Relaxed point defects in MoTa7N8 (P-6m2)

Each is one defect in a periodic cell, named by the atoms that it adds and removes. Nearby atoms may have rearranged, and its site needn't be the most stable one. Unless it was free, the lattice is the bulk crystal's, which may come from another functional.

One interstitial H atom (HMo3N24Ta21), relaxed in r2SCAN with the lattice free:
49
Lattice="2.9402 5.0915 11.4811 -0.0003 0.0004 17.2216 2.9393 -5.091 -22.9623" pbc="T T T"
N 2.903 -3.363 -15.791
Ta 4.392 -2.469 -14.341
N 2.903 -3.363 -12.891
Ta 4.384 -2.531 -11.472
N 2.924 -3.378 -10.042
N 4.394 -0.846 -10.037
Ta 4.402 -2.544 -8.601
Ta 5.872 0.008 -8.599
N 2.924 -3.379 -7.162
N 4.395 -0.846 -7.162
Ta 1.464 -2.532 -5.729
Ta 4.383 -2.533 -5.73
Mo 5.862 0.01 -5.726
N 2.923 -3.379 -4.297
N 1.458 -0.841 -4.301
N 4.379 -0.845 -4.294
Ta 4.388 -2.544 -2.858
Ta 2.912 0.012 -2.861
Ta 5.804 -0.023 -2.86
N 2.923 -3.378 -1.418
N 1.457 -0.84 -1.422
N 4.379 -0.846 -1.425
Ta 1.461 -2.527 0.01
Ta 4.383 -2.53 0.012
Ta 2.92 0.002 0.011
Mo 5.862 0.011 0.007
N 1.458 -0.839 1.443
N 4.387 -0.832 1.443
N 2.922 1.706 1.434
Ta 2.92 0.023 2.882
Ta 5.865 0.021 2.88
Ta 4.389 2.549 2.881
N 1.458 -0.839 4.323
N 4.386 -0.832 4.318
N 2.922 1.707 4.332
Ta 2.922 0.001 5.753
Mo 5.863 0.012 5.751
N 1.461 -0.865 7.172
N 2.942 1.719 7.163
Ta 2.98 -0.023 8.622
H 1.454 0.86 8.622
Ta 4.393 2.556 8.622
N 1.461 -0.865 10.072
N 2.942 1.719 10.08
Ta 2.922 0 11.49
N 2.921 1.707 12.911
Ta 4.384 2.556 14.362
N 2.921 1.707 15.809
Ta 4.4 2.561 17.232
